Relaxed structures from a DFT study of these cases:
- a parallel bilayer of BN in Ab Bc stacking; at -1% biaxial strain, sites lettered from the bottom, anions in capitals
- a parallel bilayer of BN midway between Ab Bc and Ab Ca stacking; at -1% biaxial strain, sites lettered from the bottom, anions in capitals
- a parallel bilayer of BN in Ab Ab stacking; at -1% biaxial strain, sites lettered from the bottom, anions in capitals
- a parallel bilayer of BN sliding from Ab Bc to Ab Ca stacking; at -1% biaxial strain, sites lettered from the bottom, anions in capitals
- a parallel bilayer of BN with its upper layer shifted 1/6 of the cell's long diagonal from Ab Ab stacking; at -1% biaxial strain, sites lettered from the bottom, anions in capitals
- a parallel bilayer of BN with its upper layer shifted 5/12 of the cell's long diagonal from Ab Ab stacking; at -1% biaxial strain, sites lettered from the bottom, anions in capitals

They can include metastable forms, forms that only their symmetry keeps from distorting, and reference structures, such as a clean host or a free molecule. Many lattices were held, and may come from another functional.

A free-standing sheet (2 B and 2 N atoms), relaxed in r2SCAN+rVV10:
4
Lattice="2.1416 -1.2365 0 2.1416 1.2365 0 0 0 18" pbc="T T F"
N 0 0 7.216
B 1.428 0 7.218
N 0 0 10.784
B 1.428 0 10.782

A free-standing sheet (2 B and 2 N atoms), relaxed in r2SCAN+rVV10 with the layers' lateral shift held:
4
Lattice="2.1416 -1.2365 0 2.1416 1.2365 0 0 0 18" pbc="T T F"
N 0 0 7.284
B 1.428 0 7.286
N 0.714 0 10.716
B 2.141 0 10.714

A free-standing sheet (2 B and 2 N atoms), relaxed in r2SCAN+rVV10:
4
Lattice="2.1416 -1.2365 0 2.1416 1.2365 0 0 0 18" pbc="T T F"
N 0 0 7.354
B 1.428 0 7.356
N 1.428 0 10.646
B 2.855 0 10.644

A free-standing sheet (2 B and 2 N atoms), relaxed in r2SCAN+rVV10 with the layers' lateral shift held:
4
Lattice="2.1416 -1.2365 0 2.1416 1.2365 0 0 0 18" pbc="T T F"
N 0 0 7.344
B 1.428 0 7.346
N 1.785 0 10.656
B 3.213 0 10.655

A free-standing sheet (2 B and 2 N atoms), relaxed in r2SCAN+rVV10 with the layers' lateral shift held:
4
Lattice="2.1416 -1.2365 0 2.1416 1.2365 0 0 0 18" pbc="T T F"
N 0 0 7.335
B 1.428 0 7.337
N 2.142 0 10.665
B 3.569 0 10.663

A free-standing sheet (1 B and 1 N atoms), relaxed in r2SCAN+rVV10:
2
Lattice="2.1416 -1.2365 0 2.1416 1.2365 0 0 0 18" pbc="T T F"
N 0 0 9
B 1.428 0 9

A free-standing sheet (1 B and 1 N atoms), relaxed in r2SCAN+rVV10:
2
Lattice="2.1266 -1.2365 0 2.1266 1.2365 0 0 0 14" pbc="T T F"
B 1.419 0 7
N 4.252 0 7

A free-standing sheet (1 B and 1 N atoms), relaxed in r2SCAN+rVV10:
2
Lattice="2.1566 -1.2365 0 2.1566 1.2365 0 0 0 14" pbc="T T F"
N 0.001 0 7
B 1.437 0 7

A free-standing sheet (2 B and 2 N atoms), relaxed in rev-vdW-DF2:
4
Lattice="2.1509 -1.2418 0 2.1509 1.2418 0 0 0 18" pbc="T T F"
N 0 0 7.224
B 1.434 0 7.224
N 0 0 10.776
B 1.434 0 10.776

A free-standing sheet (2 B and 2 N atoms), relaxed in rev-vdW-DF2 with the layers' lateral shift held:
4
Lattice="2.1509 -1.2418 0 2.1509 1.2418 0 0 0 18" pbc="T T F"
N 0 0 7.289
B 1.434 0 7.29
N 0.717 0 10.711
B 2.151 0 10.71

A free-standing sheet (2 B and 2 N atoms), relaxed in rev-vdW-DF2:
4
Lattice="2.1509 -1.2418 0 2.1509 1.2418 0 0 0 18" pbc="T T F"
N 0 0 7.358
B 1.434 0 7.36
N 1.434 0 10.641
B 2.868 0 10.641

A free-standing sheet (2 B and 2 N atoms), relaxed in rev-vdW-DF2 with the layers' lateral shift held:
4
Lattice="2.1509 -1.2418 0 2.1509 1.2418 0 0 0 18" pbc="T T F"
N 0 0 7.348
B 1.434 0 7.349
N 1.792 0 10.652
B 3.226 0 10.651

A free-standing sheet (2 B and 2 N atoms), relaxed in rev-vdW-DF2 with the layers' lateral shift held:
4
Lattice="2.1509 -1.2418 0 2.1509 1.2418 0 0 0 18" pbc="T T F"
N 0 0 7.34
B 1.434 0 7.341
N 2.151 0 10.66
B 3.585 0 10.659

A free-standing sheet (1 B and 1 N atoms), relaxed in rev-vdW-DF2:
2
Lattice="2.1509 -1.2418 0 2.1509 1.2418 0 0 0 18" pbc="T T F"
N 0 0 9
B 1.434 0 9

A free-standing sheet (1 B and 1 N atoms), relaxed in rev-vdW-DF2:
2
Lattice="2.1358 -1.2418 0 2.1358 1.2418 0 0 0 14" pbc="T T F"
B 1.425 0 7
N 4.27 0 7

A free-standing sheet (1 B and 1 N atoms), relaxed in rev-vdW-DF2:
2
Lattice="2.1659 -1.2418 0 2.1659 1.2418 0 0 0 14" pbc="T T F"
N 0.001 0 7
B 1.443 0 7

A free-standing sheet (2 B and 2 N atoms), relaxed in optB86b-vdW:
4
Lattice="2.1522 -1.2425 0 2.1522 1.2425 0 0 0 18" pbc="T T F"
N 0 0 7.232
B 1.435 0 7.232
N 0 0 10.768
B 1.435 0 10.768

A free-standing sheet (2 B and 2 N atoms), relaxed in optB86b-vdW with the layers' lateral shift held:
4
Lattice="2.1522 -1.2425 0 2.1522 1.2425 0 0 0 18" pbc="T T F"
N 0 0 7.297
B 1.435 0 7.298
N 0.718 0 10.703
B 2.152 0 10.702

A free-standing sheet (2 B and 2 N atoms), relaxed in optB86b-vdW:
4
Lattice="2.1522 -1.2425 0 2.1522 1.2425 0 0 0 18" pbc="T T F"
N 0 0 7.367
B 1.435 0 7.368
N 1.435 0 10.633
B 2.87 0 10.632

A free-standing sheet (2 B and 2 N atoms), relaxed in optB86b-vdW with the layers' lateral shift held:
4
Lattice="2.1522 -1.2425 0 2.1522 1.2425 0 0 0 18" pbc="T T F"
N 0 0 7.356
B 1.435 0 7.357
N 1.793 0 10.643
B 3.228 0 10.643

A free-standing sheet (2 B and 2 N atoms), relaxed in optB86b-vdW with the layers' lateral shift held:
4
Lattice="2.1522 -1.2425 0 2.1522 1.2425 0 0 0 18" pbc="T T F"
N 0 0 7.348
B 1.435 0 7.349
N 2.152 0 10.652
B 3.587 0 10.651

A free-standing sheet (1 B and 1 N atoms), relaxed in optB86b-vdW:
2
Lattice="2.1522 -1.2425 0 2.1522 1.2425 0 0 0 18" pbc="T T F"
N 0 0 9
B 1.435 0 9

A free-standing sheet (1 B and 1 N atoms), relaxed in optB86b-vdW:
2
Lattice="2.1371 -1.2425 0 2.1371 1.2425 0 0 0 14" pbc="T T F"
B 1.426 0 7
N 4.273 0 7

A free-standing sheet (1 B and 1 N atoms), relaxed in optB86b-vdW:
2
Lattice="2.1672 -1.2425 0 2.1672 1.2425 0 0 0 14" pbc="T T F"
N 0.001 0 7
B 1.444 0 7

A free-standing sheet (2 B and 2 N atoms), relaxed in LDA:
4
Lattice="2.1344 -1.2323 0 2.1344 1.2323 0 0 0 18" pbc="T T F"
N 0 0 7.215
B 1.423 0 7.216
N 0 0 10.785
B 1.423 0 10.784

A free-standing sheet (2 B and 2 N atoms), relaxed in LDA with the layers' lateral shift held:
4
Lattice="2.1344 -1.2323 0 2.1344 1.2323 0 0 0 18" pbc="T T F"
N 0 0 7.299
B 1.423 0 7.301
N 0.712 0 10.701
B 2.134 0 10.699

A free-standing sheet (2 B and 2 N atoms), relaxed in LDA:
4
Lattice="2.1344 -1.2323 0 2.1344 1.2323 0 0 0 18" pbc="T T F"
N 0 0 7.387
B 1.423 0 7.389
N 1.423 0 10.613
B 2.846 0 10.611

A free-standing sheet (2 B and 2 N atoms), relaxed in LDA with the layers' lateral shift held:
4
Lattice="2.1344 -1.2323 0 2.1344 1.2323 0 0 0 18" pbc="T T F"
N 0 0 7.374
B 1.423 0 7.376
N 1.778 0 10.626
B 3.202 0 10.624

A free-standing sheet (2 B and 2 N atoms), relaxed in LDA with the layers' lateral shift held:
4
Lattice="2.1344 -1.2323 0 2.1344 1.2323 0 0 0 18" pbc="T T F"
N 0 0 7.363
B 1.423 0 7.365
N 2.134 0 10.637
B 3.557 0 10.635

A free-standing sheet (1 B and 1 N atoms), relaxed in LDA:
2
Lattice="2.1344 -1.2323 0 2.1344 1.2323 0 0 0 18" pbc="T T F"
N 0 0 9
B 1.423 0 9

A free-standing sheet (1 B and 1 N atoms), relaxed in LDA:
2
Lattice="2.1195 -1.2323 0 2.1195 1.2323 0 0 0 14" pbc="T T F"
B 1.414 0 7
N 4.238 0 7

A free-standing sheet (1 B and 1 N atoms), relaxed in LDA:
2
Lattice="2.1493 -1.2323 0 2.1493 1.2323 0 0 0 14" pbc="T T F"
N 0.001 0 7
B 1.432 0 7

A free-standing sheet (2 B and 2 N atoms), relaxed in r2SCAN+rVV10 with the layers' lateral shift held:
4
Lattice="2.1416 -1.2365 0 2.1416 1.2365 0 0 0 18" pbc="T T F"
N 2.142 -1.236 7.316
B 1.428 0 7.318
N 2.142 0.309 10.684
B 3.569 0.309 10.682
